Relaxed surfaces of Ga2Ni2Si (P3m1)

Miller indices refer to the conventional cell with roughly a = 4.0 Å, c = 4.8 Å. A slab's termination, or an adsorbate's site, needn't be the most stable one. Unless it was free, the lattice is the bulk crystal's, which may come from another functional.

A (01-11) slab (12 Ga, 12 Ni and 6 Si atoms), relaxed in r2SCAN with the first 12 atoms held:
30
Lattice="4.0052 0 0 -2.0026 5.8542 0 0 0 29.6969" pbc="T T F"
Si 2.003 4.744 11.53
Ga 0 1.368 12.578
Ni 2.003 2.834 12.935
Ga 0 4.112 13.431
Ni 2.003 5.363 13.946
Si 2.003 0.945 14.324
Ga 2.003 3.423 15.373
Ni 0 4.89 15.729
Ga 0 0.313 16.225
Ni 2.003 1.564 16.74
Si 0 3.001 17.118
Ga 0 5.478 18.167
Ga 2.003 3.332 7.164
Ni 0 4.623 7.503
Ga 0 0.129 7.608
Ni 2.003 1.28 8.359
Si 0 2.657 8.703
Ga 0 5.2 9.803
Ni 0 0.795 10.159
Ga 2.003 2.079 10.611
Ni 0 3.321 11.175
Ni 0 1.09 18.493
Ga 2.003 2.357 19.049
Ni 0 3.603 19.502
Si 2.003 5.023 19.901
Ga 0 1.709 20.954
Ni 2.003 3.129 21.365
Ga 0 4.279 22.081
Ni 2.003 5.604 22.14
Si 2.003 1.006 22.382

A (01-12) slab (12 Ga, 12 Ni and 6 Si atoms), relaxed in r2SCAN with the first 10 atoms held:
30
Lattice="4.0052 0 0 0 8.3885 0 0 0 23.8937" pbc="T T F"
Si 0 0.182 10.89
Ni 2.003 4.369 10.901
Ga 0 5.738 10.943
Ni 2.003 7.089 11.012
Ga 0 2.867 11.054
Si 2.003 3.05 12.84
Ga 2.003 0.218 12.893
Ni 0 7.237 12.851
Ni 0 1.569 12.962
Ga 2.003 5.735 13.004
Ga 0 0.042 6.778
Si 0 2.827 6.987
Ga 0 5.54 7.015
Ni 2.003 1.402 7.14
Ni 2.003 7.067 7.086
Ga 2.003 2.925 8.893
Si 2.003 5.679 8.884
Ni 0 1.512 9.009
Ga 2.003 0.038 9.078
Ni 0 4.264 9.099
Ni 2.003 1.706 14.724
Si 0 5.852 14.807
Ni 2.003 4.392 14.878
Ga 0 0.222 14.985
Ga 0 2.998 15.012
Si 2.003 0.271 16.699
Ni 0 4.604 16.697
Ni 0 7.192 16.776
Ga 2.003 2.924 17.044
Ga 2.003 5.87 17.124
